Relaxed structures from a DFT study of Si on Ir's site at the 1/2⟨110⟩ edge dislocation in Ir (Fm-3m)

They can include metastable forms and reference structures, such as a clean host or a free molecule. Learned potentials proposed many of the starting structures, and made any amorphous part.

The defect in the dipole's cell (Ir743Si), relaxed in PBEsol with the first 504 atoms held:
744
Lattice="42.242 0 0 0.0701 26.5451 2.3458 0 0 9.383" pbc="T T T"
Ir 19.674 1.133 0.743
Ir 2.668 1.22 0.73
Ir 16.853 1.278 0.72
Ir 5.489 1.352 0.706
Ir 8.315 1.439 0.677
Ir 11.181 1.449 0.669
Ir 14.026 1.4 0.69
Ir 28.224 7.383 0.734
Ir 30.926 7.353 0.733
Ir 33.63 7.372 0.733
Ir 36.332 7.435 0.734
Ir 25.526 7.457 0.736
Ir 39.026 7.532 0.736
Ir 22.84 7.565 0.741
Ir 41.702 7.654 0.747
Ir 28.086 0.762 0.802
Ir 25.286 0.861 0.784
Ir 22.484 0.992 0.763
Ir 42.103 1.085 0.75
Ir 20.177 7.7 0.76
Ir 2.107 7.796 0.775
Ir 17.555 7.863 0.803
Ir 4.707 7.96 0.83
Ir 7.276 8.044 0.896
Ir 9.841 8.022 0.949
Ir 12.414 8.031 0.931
Ir 14.977 8.009 0.867
Ir 6.8 3.602 1.431
Ir 9.733 3.622 1.377
Ir 12.665 3.618 1.392
Ir 26.747 3.003 1.547
Ir 23.969 3.109 1.533
Ir 37.836 3.08 1.538
Ir 21.181 3.238 1.515
Ir 40.616 3.198 1.523
Ir 1.162 3.329 1.503
Ir 18.383 3.382 1.49
Ir 3.962 3.468 1.474
Ir 15.565 3.534 1.456
Ir 26.924 9.634 1.507
Ir 24.257 9.728 1.515
Ir 0.686 9.95 1.541
Ir 21.604 9.854 1.529
Ir 21.813 16.566 1.547
Ir 29.52 2.937 1.554
Ir 32.292 2.931 1.555
Ir 35.063 2.984 1.55
Ir 18.97 10.005 1.554
Ir 3.313 10.1 1.57
Ir 5.931 10.223 1.606
Ir 13.737 10.248 1.623
Ir 16.351 10.158 1.589
Ir 8.541 10.271 1.633
Ir 11.137 10.272 1.638
Ir 19.172 16.71 1.567
Ir 16.514 16.827 1.579
Ir 5.818 16.881 1.584
Ir 8.494 16.936 1.588
Ir 11.169 16.945 1.59
Ir 13.844 16.908 1.586
Ir 8.284 5.759 2.011
Ir 11.192 5.761 1.983
Ir 14.15 5.728 2.069
Ir 17.116 5.632 2.23
Ir 5.264 5.703 2.182
Ir 30.916 5.138 2.314
Ir 25.435 5.249 2.306
Ir 28.178 5.171 2.312
Ir 33.652 5.159 2.313
Ir 36.393 5.227 2.308
Ir 39.138 5.327 2.3
Ir 22.684 5.359 2.296
Ir 41.892 5.447 2.288
Ir 19.923 5.49 2.277
Ir 2.424 5.579 2.26
Ir 25.635 11.898 2.285
Ir 22.99 12.017 2.301
Ir 20.355 12.164 2.323
Ir 1.937 12.261 2.339
Ir 23.235 18.714 2.306
Ir 20.597 18.867 2.339
Ir 21.048 25.434 2.341
Ir 1.424 25.523 2.329
Ir 4.221 25.648 2.309
Ir 18.241 25.573 2.321
Ir 7.017 25.749 2.291
Ir 15.44 25.696 2.301
Ir 9.823 25.798 2.282
Ir 12.638 25.779 2.285
Ir 17.726 12.317 2.352
Ir 4.569 12.395 2.368
Ir 15.094 12.433 2.383
Ir 7.204 12.476 2.398
Ir 9.835 12.503 2.415
Ir 12.462 12.49 2.409
Ir 17.926 18.993 2.353
Ir 4.428 19.056 2.357
Ir 7.128 19.131 2.358
Ir 15.235 19.091 2.356
Ir 9.832 19.166 2.358
Ir 12.534 19.152 2.358
Ir 23.864 25.29 2.364
Ir 6.901 1.404 3.036
Ir 12.611 1.437 3.022
Ir 9.741 1.451 3.015
Ir 26.686 0.806 3.139
Ir 23.885 0.924 3.119
Ir 40.702 1.019 3.105
Ir 21.08 1.062 3.099
Ir 1.263 1.153 3.086
Ir 18.266 1.205 3.077
Ir 4.078 1.289 3.065
Ir 15.44 1.345 3.052
Ir 26.874 7.415 3.08
Ir 29.575 7.362 3.079
Ir 32.278 7.357 3.079
Ir 34.981 7.399 3.079
Ir 24.181 7.507 3.083
Ir 37.68 7.48 3.08
Ir 21.505 7.63 3.094
Ir 40.367 7.59 3.086
Ir 0.788 7.722 3.104
Ir 18.86 7.777 3.123
Ir 3.413 7.877 3.145
Ir 24.372 14.179 3.08
Ir 21.742 14.33 3.109
Ir 19.109 14.479 3.132
Ir 3.196 14.561 3.144
Ir 16.465 14.604 3.149
Ir 19.435 21.139 3.143
Ir 5.723 21.307 3.128
Ir 13.938 21.339 3.125
Ir 16.682 21.254 3.132
Ir 8.463 21.368 3.123
Ir 11.2 21.38 3.123
Ir 16.264 7.949 3.179
Ir 5.994 8.019 3.209
Ir 13.695 8.034 3.247
Ir 5.849 14.661 3.157
Ir 8.505 14.715 3.168
Ir 11.159 14.723 3.171
Ir 13.813 14.687 3.163
Ir 22.2 21.005 3.166
Ir 8.557 8.041 3.273
Ir 11.129 8.018 3.297
Ir 8.262 3.624 3.741
Ir 11.193 3.619 3.722
Ir 19.783 3.308 3.849
Ir 2.56 3.398 3.836
Ir 5.374 3.54 3.803
Ir 16.979 3.456 3.82
Ir 14.134 3.597 3.773
Ir 28.261 9.602 3.85
Ir 30.906 2.926 3.9
Ir 28.134 2.964 3.897
Ir 33.677 2.951 3.899
Ir 36.449 3.028 3.89
Ir 25.36 3.052 3.886
Ir 39.225 3.137 3.877
Ir 22.576 3.172 3.871
Ir 42.009 3.262 3.859
Ir 25.59 9.676 3.856
Ir 22.928 9.787 3.867
Ir 20.285 9.927 3.886
Ir 41.608 9.879 3.876
Ir 2.001 10.024 3.9
Ir 17.659 10.085 3.916
Ir 4.623 10.17 3.934
Ir 23.126 16.487 3.878
Ir 20.495 16.641 3.904
Ir 4.482 16.838 3.927
Ir 17.845 16.773 3.92
Ir 7.156 16.914 3.933
Ir 9.832 16.946 3.935
Ir 12.507 16.933 3.934
Ir 15.18 16.873 3.929
Ir 20.944 23.258 3.926
Ir 18.154 23.39 3.906
Ir 4.286 23.459 3.897
Ir 7.058 23.548 3.886
Ir 15.374 23.501 3.892
Ir 9.83 23.593 3.882
Ir 12.601 23.575 3.884
Ir 15.043 10.213 3.953
Ir 7.238 10.257 3.968
Ir 9.84 10.274 3.984
Ir 12.435 10.265 3.979
Ir 23.743 23.113 3.952
Ir 9.744 5.763 4.33
Ir 6.777 5.737 4.43
Ir 12.648 5.752 4.35
Ir 15.676 5.691 4.517
Ir 24.061 5.301 4.647
Ir 37.765 5.274 4.65
Ir 21.305 5.423 4.634
Ir 40.514 5.385 4.641
Ir 1.031 5.513 4.623
Ir 3.833 5.646 4.58
Ir 18.526 5.561 4.604
Ir 24.311 11.953 4.638
Ir 5.619 25.703 4.646
Ir 14.04 25.745 4.637
Ir 8.418 25.781 4.63
Ir 11.232 25.798 4.628
Ir 29.547 5.148 4.66
Ir 32.284 5.142 4.66
Ir 26.807 5.205 4.655
Ir 35.022 5.188 4.657
Ir 21.671 12.089 4.657
Ir 19.04 12.241 4.683
Ir 3.253 12.332 4.699
Ir 5.886 12.443 4.729
Ir 16.41 12.382 4.713
Ir 13.778 12.468 4.744
Ir 21.922 18.794 4.672
Ir 19.265 18.933 4.693
Ir 16.582 19.046 4.701
Ir 5.777 19.098 4.703
Ir 13.885 19.127 4.703
Ir 8.48 19.154 4.704
Ir 11.183 19.165 4.704
Ir 25.277 25.217 4.721
Ir 22.454 25.363 4.698
Ir 19.644 25.504 4.677
Ir 2.823 25.587 4.665
Ir 16.84 25.638 4.656
Ir 8.52 12.495 4.755
Ir 11.148 12.501 4.761
Ir 19.675 1.132 5.434
Ir 42.103 1.085 5.442
Ir 2.668 1.22 5.422
Ir 16.853 1.279 5.411
Ir 5.489 1.353 5.398
Ir 8.315 1.439 5.369
Ir 11.181 1.449 5.36
Ir 14.027 1.4 5.381
Ir 28.224 7.383 5.425
Ir 30.926 7.353 5.424
Ir 33.63 7.372 5.425
Ir 36.332 7.435 5.425
Ir 25.526 7.457 5.427
Ir 39.026 7.532 5.428
Ir 22.84 7.565 5.433
Ir 41.702 7.653 5.439
Ir 23.057 14.252 5.441
Ir 28.086 0.762 5.494
Ir 25.286 0.861 5.475
Ir 22.484 0.992 5.455
Ir 20.177 7.7 5.451
Ir 2.107 7.796 5.467
Ir 17.555 7.863 5.494
Ir 4.706 7.96 5.521
Ir 20.427 14.406 5.467
Ir 17.789 14.546 5.487
Ir 4.521 14.617 5.497
Ir 7.177 14.694 5.509
Ir 9.832 14.725 5.517
Ir 12.485 14.711 5.514
Ir 15.139 14.652 5.502
Ir 23.603 20.935 5.532
Ir 20.814 21.075 5.497
Ir 18.057 21.2 5.483
Ir 4.352 21.263 5.477
Ir 7.094 21.343 5.471
Ir 15.309 21.3 5.474
Ir 9.832 21.38 5.468
Ir 12.568 21.366 5.469
Ir 7.276 8.044 5.588
Ir 9.841 8.022 5.641
Ir 12.414 8.031 5.622
Ir 14.977 8.009 5.559
Ir 15.564 3.534 6.148
Ir 6.8 3.602 6.122
Ir 9.733 3.622 6.068
Ir 12.665 3.618 6.084
Ir 29.52 2.937 6.245
Ir 32.292 2.931 6.246
Ir 26.747 3.003 6.238
Ir 35.063 2.984 6.241
Ir 23.969 3.109 6.225
Ir 37.836 3.08 6.229
Ir 21.181 3.238 6.207
Ir 40.616 3.198 6.214
Ir 1.162 3.329 6.194
Ir 18.384 3.381 6.181
Ir 3.962 3.468 6.166
Ir 26.924 9.634 6.198
Ir 24.257 9.728 6.206
Ir 0.686 9.95 6.232
Ir 21.604 9.854 6.221
Ir 18.97 10.005 6.245
Ir 21.813 16.566 6.238
Ir 2.897 23.403 6.249
Ir 16.763 23.449 6.244
Ir 5.673 23.508 6.236
Ir 13.988 23.544 6.232
Ir 8.444 23.577 6.229
Ir 11.215 23.592 6.228
Ir 3.313 10.1 6.262
Ir 5.931 10.223 6.298
Ir 13.737 10.248 6.314
Ir 16.351 10.158 6.28
Ir 8.541 10.271 6.324
Ir 11.137 10.272 6.33
Ir 19.172 16.71 6.259
Ir 16.514 16.827 6.271
Ir 5.818 16.881 6.276
Ir 8.494 16.936 6.28
Ir 11.169 16.945 6.281
Ir 13.844 16.908 6.277
Ir 22.343 23.187 6.283
Ir 19.548 23.326 6.261
Ir 8.284 5.759 6.702
Ir 11.192 5.761 6.675
Ir 14.15 5.728 6.76
Ir 17.116 5.632 6.922
Ir 5.264 5.703 6.873
Ir 30.916 5.138 7.006
Ir 25.435 5.249 6.998
Ir 28.178 5.17 7.004
Ir 33.652 5.159 7.005
Ir 36.393 5.227 7
Ir 39.138 5.327 6.992
Ir 22.684 5.359 6.987
Ir 41.892 5.447 6.98
Ir 19.923 5.49 6.968
Ir 2.424 5.579 6.952
Ir 25.635 11.898 6.976
Ir 22.99 12.017 6.993
Ir 20.355 12.164 7.015
Ir 1.936 12.261 7.031
Ir 17.726 12.317 7.043
Ir 23.235 18.714 6.997
Ir 20.597 18.867 7.031
Ir 17.926 18.993 7.044
Ir 4.428 19.056 7.048
Ir 7.128 19.131 7.049
Ir 15.235 19.091 7.048
Ir 9.832 19.166 7.05
Ir 12.534 19.152 7.049
Ir 21.048 25.434 7.033
Ir 1.424 25.523 7.02
Ir 4.221 25.648 7.001
Ir 18.241 25.573 7.013
Ir 7.017 25.749 6.983
Ir 15.441 25.696 6.992
Ir 9.823 25.798 6.973
Ir 12.638 25.779 6.977
Ir 4.569 12.395 7.059
Ir 15.094 12.433 7.075
Ir 7.204 12.476 7.089
Ir 9.835 12.503 7.106
Ir 12.462 12.49 7.101
Ir 23.864 25.29 7.055
Ir 15.44 1.345 7.743
Ir 6.901 1.405 7.728
Ir 12.611 1.437 7.714
Ir 9.741 1.451 7.706
Ir 26.686 0.806 7.831
Ir 23.885 0.924 7.811
Ir 40.702 1.019 7.797
Ir 21.08 1.062 7.791
Ir 1.264 1.153 7.778
Ir 18.266 1.205 7.769
Ir 4.078 1.289 7.756
Ir 26.874 7.415 7.772
Ir 29.575 7.362 7.77
Ir 32.278 7.357 7.77
Ir 34.981 7.399 7.771
Ir 24.181 7.507 7.775
Ir 37.68 7.48 7.772
Ir 21.505 7.63 7.786
Ir 40.367 7.59 7.777
Ir 0.788 7.722 7.796
Ir 18.86 7.777 7.815
Ir 3.413 7.877 7.837
Ir 24.372 14.179 7.771
Ir 21.742 14.33 7.801
Ir 19.109 14.479 7.824
Ir 3.196 14.561 7.835
Ir 16.465 14.604 7.841
Ir 5.849 14.661 7.849
Ir 19.435 21.139 7.835
Ir 5.723 21.307 7.819
Ir 13.938 21.339 7.817
Ir 16.682 21.254 7.824
Ir 8.463 21.368 7.815
Ir 11.2 21.38 7.814
Ir 16.264 7.949 7.87
Ir 5.994 8.019 7.9
Ir 13.695 8.034 7.938
Ir 8.505 14.715 7.86
Ir 11.159 14.723 7.863
Ir 13.813 14.687 7.855
Ir 22.2 21.005 7.857
Ir 8.558 8.041 7.964
Ir 11.129 8.018 7.988
Ir 8.262 3.625 8.433
Ir 11.194 3.619 8.413
Ir 19.783 3.308 8.541
Ir 2.56 3.398 8.527
Ir 5.374 3.54 8.494
Ir 16.979 3.456 8.511
Ir 14.134 3.597 8.465
Ir 28.261 9.602 8.542
Ir 25.59 9.676 8.547
Ir 30.906 2.926 8.592
Ir 28.134 2.964 8.589
Ir 33.677 2.951 8.591
Ir 36.449 3.028 8.582
Ir 25.359 3.052 8.578
Ir 39.225 3.137 8.568
Ir 22.576 3.172 8.562
Ir 42.009 3.262 8.551
Ir 22.928 9.787 8.558
Ir 20.285 9.927 8.577
Ir 41.608 9.879 8.567
Ir 2.001 10.024 8.591
Ir 17.659 10.085 8.608
Ir 4.623 10.17 8.625
Ir 15.043 10.213 8.644
Ir 23.126 16.487 8.569
Ir 20.495 16.641 8.596
Ir 4.482 16.838 8.619
Ir 17.845 16.773 8.612
Ir 7.156 16.914 8.624
Ir 9.832 16.946 8.627
Ir 12.507 16.933 8.625
Ir 15.18 16.873 8.62
Ir 23.743 23.113 8.644
Ir 20.944 23.258 8.617
Ir 18.154 23.39 8.598
Ir 4.286 23.459 8.588
Ir 7.058 23.548 8.577
Ir 15.374 23.501 8.583
Ir 9.83 23.593 8.574
Ir 12.601 23.575 8.575
Ir 7.238 10.257 8.659
Ir 9.84 10.274 8.675
Ir 12.435 10.265 8.671
Ir 9.744 5.764 9.022
Ir 12.648 5.752 9.041
Ir 6.776 5.737 9.122
Ir 15.676 5.691 9.209
Ir 26.807 5.205 9.347
Ir 35.022 5.188 9.348
Ir 24.061 5.301 9.339
Ir 37.765 5.274 9.342
Ir 21.305 5.423 9.326
Ir 40.515 5.385 9.332
Ir 1.031 5.513 9.315
Ir 3.833 5.646 9.271
Ir 18.526 5.561 9.295
Ir 24.311 11.953 9.33
Ir 21.671 12.089 9.349
Ir 16.84 25.638 9.348
Ir 5.619 25.703 9.337
Ir 14.04 25.745 9.329
Ir 8.418 25.781 9.322
Ir 11.232 25.798 9.319
Ir 29.547 5.148 9.351
Ir 32.284 5.142 9.352
Ir 19.04 12.241 9.374
Ir 3.253 12.332 9.39
Ir 5.886 12.443 9.421
Ir 16.41 12.382 9.404
Ir 8.52 12.495 9.446
Ir 13.777 12.468 9.436
Ir 21.922 18.794 9.363
Ir 19.265 18.933 9.385
Ir 16.582 19.046 9.392
Ir 5.777 19.098 9.395
Ir 13.885 19.127 9.395
Ir 8.48 19.154 9.395
Ir 11.183 19.165 9.395
Ir 25.277 25.217 9.413
Ir 22.454 25.363 9.389
Ir 19.644 25.504 9.369
Ir 2.823 25.587 9.356
Ir 11.148 12.501 9.452
Ir 23.057 14.252 10.132
Ir 20.427 14.406 10.159
Ir 17.789 14.546 10.179
Ir 4.521 14.617 10.188
Ir 7.177 14.694 10.201
Ir 9.832 14.725 10.209
Ir 12.485 14.711 10.206
Ir 15.139 14.652 10.194
Ir 23.603 20.935 10.224
Ir 20.814 21.075 10.189
Ir 18.057 21.2 10.175
Ir 4.352 21.263 10.168
Ir 7.094 21.343 10.162
Ir 15.309 21.3 10.166
Ir 9.832 21.38 10.16
Ir 12.568 21.366 10.161
Ir 2.897 23.403 10.941
Ir 16.763 23.449 10.936
Ir 5.673 23.508 10.928
Ir 13.988 23.544 10.924
Ir 8.444 23.577 10.92
Ir 11.215 23.592 10.92
Ir 22.343 23.187 10.975
Ir 19.548 23.326 10.952
Ir 30.901 0.716 0.807
Ir 33.709 0.743 0.804
Ir 36.504 0.83 0.786
Ir 39.295 0.947 0.767
Ir 29.673 16.263 1.447
Ir 29.598 9.583 1.502
Ir 32.273 9.575 1.501
Ir 34.949 9.615 1.505
Ir 37.622 9.696 1.511
Ir 40.284 9.811 1.522
Ir 27.06 16.295 1.474
Ir 32.278 16.264 1.453
Ir 34.869 16.276 1.481
Ir 24.44 16.41 1.512
Ir 37.477 16.359 1.516
Ir 40.095 16.525 1.545
Ir 0.492 16.664 1.568
Ir 3.148 16.787 1.578
Ir 30.992 18.509 2.117
Ir 33.601 18.536 2.064
Ir 25.832 18.547 2.243
Ir 28.404 18.485 2.167
Ir 28.29 11.825 2.271
Ir 30.944 11.798 2.263
Ir 33.597 11.809 2.268
Ir 36.255 11.866 2.283
Ir 38.905 11.976 2.298
Ir 41.545 12.115 2.317
Ir 36.142 18.457 2.328
Ir 38.685 18.67 2.317
Ir 40.861 25.389 2.347
Ir 41.314 18.821 2.352
Ir 1.739 18.95 2.357
Ir 29.511 25.087 2.42
Ir 32.395 25.061 2.412
Ir 35.221 25.119 2.394
Ir 26.688 25.156 2.389
Ir 38.038 25.238 2.361
Ir 29.64 14.029 3.023
Ir 32.267 14.024 3.021
Ir 27.007 14.075 3.046
Ir 35.107 0.779 3.143
Ir 37.901 0.888 3.124
Ir 34.898 14.042 3.051
Ir 37.531 14.138 3.078
Ir 40.163 14.283 3.106
Ir 0.555 14.43 3.127
Ir 0.227 21.095 3.148
Ir 2.978 21.212 3.136
Ir 29.489 0.735 3.152
Ir 32.304 0.727 3.153
Ir 36.863 20.821 3.232
Ir 25.017 20.865 3.218
Ir 39.705 20.96 3.171
Ir 28.01 20.781 3.385
Ir 30.928 20.762 3.441
Ir 33.852 20.76 3.416
Ir 30.936 9.574 3.846
Ir 33.611 9.59 3.848
Ir 25.748 16.342 3.839
Ir 28.364 16.267 3.804
Ir 30.966 16.255 3.792
Ir 33.558 16.257 3.807
Ir 36.286 9.649 3.854
Ir 38.955 9.751 3.862
Ir 36.169 16.294 3.857
Ir 38.787 16.441 3.882
Ir 41.413 16.594 3.907
Ir 1.818 16.729 3.92
Ir 40.961 23.213 3.93
Ir 1.507 23.343 3.912
Ir 32.404 22.897 4.042
Ir 35.328 22.921 3.993
Ir 26.568 22.963 3.985
Ir 38.164 23.067 3.954
Ir 29.473 22.906 4.053
Ir 32.259 18.513 4.447
Ir 29.679 18.499 4.472
Ir 29.616 11.804 4.611
Ir 32.268 11.797 4.61
Ir 34.926 11.838 4.618
Ir 26.963 11.856 4.623
Ir 37.581 11.916 4.636
Ir 27.114 18.498 4.552
Ir 34.821 18.469 4.553
Ir 24.538 18.626 4.621
Ir 37.386 18.584 4.637
Ir 40.226 12.044 4.654
Ir 0.62 12.189 4.674
Ir 39.99 18.749 4.687
Ir 0.401 18.889 4.697
Ir 3.081 19.006 4.704
Ir 36.635 25.18 4.721
Ir 39.455 25.319 4.702
Ir 42.264 25.457 4.684
Ir 28.099 25.109 4.752
Ir 30.956 25.071 4.765
Ir 33.81 25.082 4.756
Ir 28.323 14.045 5.379
Ir 30.951 14.022 5.363
Ir 33.579 14.03 5.38
Ir 25.689 14.119 5.409
Ir 36.216 14.082 5.415
Ir 38.847 14.212 5.439
Ir 30.896 0.723 5.5
Ir 33.708 0.745 5.495
Ir 36.503 0.83 5.479
Ir 39.299 0.952 5.46
Ir 41.479 14.359 5.463
Ir 1.874 14.499 5.482
Ir 38.303 20.893 5.538
Ir 41.09 21.031 5.504
Ir 1.602 21.155 5.489
Ir 26.486 20.815 5.638
Ir 35.36 20.789 5.681
Ir 29.493 20.764 5.782
Ir 32.38 20.763 5.772
Ir 32.253 16.24 6.147
Ir 29.663 16.256 6.143
Ir 29.599 9.587 6.194
Ir 32.272 9.576 6.192
Ir 34.949 9.617 6.195
Ir 37.623 9.696 6.204
Ir 40.283 9.815 6.215
Ir 27.055 16.294 6.166
Ir 34.857 16.267 6.169
Ir 24.438 16.409 6.205
Ir 37.473 16.371 6.216
Ir 40.091 16.524 6.247
Ir 0.49 16.665 6.261
Ir 3.147 16.788 6.271
Ir 25.15 23.038 6.312
Ir 36.747 22.991 6.318
Ir 39.561 23.144 6.288
Ir 0.114 23.28 6.267
Ir 28.006 22.915 6.365
Ir 30.942 22.909 6.401
Ir 33.869 22.896 6.379
Ir 30.967 18.507 6.795
Ir 33.518 18.471 6.795
Ir 25.827 18.548 6.933
Ir 28.394 18.486 6.858
Ir 28.291 11.828 6.963
Ir 30.947 11.805 6.957
Ir 33.598 11.809 6.959
Ir 36.252 11.863 6.976
Ir 38.901 11.986 6.992
Ir 41.543 12.117 7.009
Ir 36.056 18.508 6.966
Ir 38.65 18.676 7.014
Ir 41.302 18.821 7.035
Ir 1.733 18.95 7.048
Ir 40.861 25.389 7.038
Ir 29.519 25.082 7.105
Ir 32.39 25.074 7.111
Ir 35.226 25.118 7.084
Ir 26.687 25.156 7.081
Ir 38.044 25.247 7.059
Ir 29.64 14.033 7.717
Ir 32.265 14.019 7.716
Ir 27.006 14.076 7.738
Ir 34.895 14.057 7.74
Ir 29.488 0.736 7.845
Ir 32.308 0.723 7.843
Ir 35.107 0.78 7.834
Ir 37.899 0.887 7.814
Ir 37.531 14.136 7.768
Ir 40.161 14.287 7.799
Ir 0.554 14.431 7.819
Ir 0.224 21.094 7.841
Ir 2.979 21.212 7.828
Ir 36.926 20.823 7.895
Ir 25.014 20.865 7.909
Ir 39.703 20.96 7.864
Ir 33.772 20.744 8.111
Ir 28.011 20.785 8.077
Ir 30.944 20.762 8.128
Ir 30.936 9.575 8.537
Ir 33.611 9.59 8.539
Ir 36.286 9.649 8.546
Ir 25.75 16.345 8.531
Ir 28.366 16.267 8.496
Ir 30.973 16.262 8.485
Ir 33.576 16.278 8.505
Ir 36.162 16.293 8.543
Ir 38.955 9.751 8.553
Ir 38.772 16.458 8.576
Ir 41.408 16.596 8.597
Ir 1.816 16.73 8.612
Ir 40.959 23.214 8.623
Ir 1.506 23.342 8.603
Ir 29.484 22.906 8.734
Ir 35.32 22.897 8.685
Ir 26.565 22.963 8.678
Ir 38.156 23.073 8.655
Ir 32.38 22.917 8.76
Ir 27.131 18.501 9.24
Ir 29.7 18.498 9.166
Ir 32.325 18.532 9.153
Si 34.793 18.533 9.162
Ir 29.618 11.807 9.304
Ir 32.271 11.798 9.303
Ir 34.926 11.837 9.313
Ir 26.963 11.857 9.315
Ir 37.581 11.916 9.329
Ir 40.227 12.042 9.344
Ir 24.544 18.628 9.313
Ir 37.253 18.611 9.348
Ir 0.62 12.188 9.365
Ir 39.96 18.752 9.376
Ir 0.378 18.889 9.391
Ir 3.072 19.006 9.395
Ir 28.101 25.107 9.44
Ir 33.819 25.08 9.444
Ir 36.629 25.174 9.413
Ir 39.458 25.321 9.395
Ir 42.264 25.457 9.375
Ir 30.948 25.079 9.463
Ir 28.326 14.048 10.071
Ir 30.958 14.03 10.057
Ir 33.582 14.032 10.07
Ir 25.69 14.121 10.1
Ir 36.213 14.087 10.099
Ir 38.846 14.209 10.127
Ir 41.477 14.358 10.155
Ir 1.874 14.498 10.173
Ir 38.311 20.889 10.233
Ir 41.085 21.03 10.193
Ir 1.602 21.154 10.178
Ir 35.412 20.66 10.306
Ir 26.484 20.814 10.327
Ir 29.485 20.761 10.467
Ir 32.342 20.782 10.48
Ir 33.913 22.864 11.049
Ir 25.151 23.037 11.005
Ir 36.739 22.979 11.006
Ir 39.562 23.142 10.981
Ir 0.115 23.28 10.958
Ir 28.01 22.915 11.052
Ir 30.904 22.913 11.101
